Relaxed point defects in SmCeN2 (R-3m)

Each is one defect in a periodic cell, named by the atoms that it adds and removes. Nearby atoms may have rearranged, and its site needn't be the most stable one. Unless it was free, the lattice is the bulk crystal's, which may come from another functional.

O in place of one N atom (Ce14N27OSm14), relaxed in PBEsol:
56
Lattice="8.8369 -3.0612 0 -7.0696 -6.1224 0 7.0696 2.0408 -11.5422" pbc="T T T"
Sm 1.787 -5.114 -10.106
Sm 5.302 -5.101 -10.122
Sm 8.837 -5.078 -10.106
Sm 14.118 -2.052 -10.105
Sm 3.535 -2.041 -10.122
Sm 7.069 -2.04 -10.121
Sm 10.604 -2.041 -10.124
N 3.512 -6.113 -8.613
N 7.076 -6.127 -8.603
N 1.759 -3.065 -8.604
N 5.302 -3.062 -8.585
N 8.839 -3.085 -8.611
N 3.554 0.014 -8.612
N 7.07 0.008 -8.604
Ce 5.298 -7.14 -7.219
Ce -0.001 -4.081 -7.217
Ce 3.534 -4.08 -7.219
Ce 7.068 -4.082 -7.217
Ce 1.772 -1.019 -7.219
Ce 5.304 -1.02 -7.217
Ce 8.836 -1.024 -7.219
N -1.771 -5.1 -5.769
N 1.767 -5.105 -5.772
N 5.301 -5.103 -5.771
N 0 -2.041 -5.771
N 3.536 -2.04 -5.771
N 7.07 -2.038 -5.77
N 10.608 -2.043 -5.774
Ce 0.001 -6.119 -4.323
Ce 3.533 -6.123 -4.326
Ce -1.772 -3.063 -4.323
Ce 1.769 -3.061 -4.325
Ce 5.303 -3.063 -4.324
Ce 8.838 -3.062 -4.325
Ce 3.539 -0.002 -4.324
N 3.535 -4.081 -2.957
N 1.767 -7.151 -2.939
N 5.283 -7.156 -2.93
N -0.002 -4.057 -2.931
N 7.078 -4.078 -2.938
N 1.761 -1.015 -2.939
N 5.325 -1.03 -2.93
Sm -5.281 -5.091 -1.437
Sm -1.767 -5.102 -1.418
Sm 1.768 -5.102 -1.421
Sm 5.302 -5.102 -1.421
Sm 0 -2.065 -1.436
Sm 3.535 -2.041 -1.421
Sm 7.05 -2.029 -1.436
N -3.551 -6.122 0
N 0.008 -6.136 0
N 3.527 -6.136 0
N 5.318 -3.061 0
N -1.76 -3.047 0
N 1.759 -3.047 0
O 0 0 0
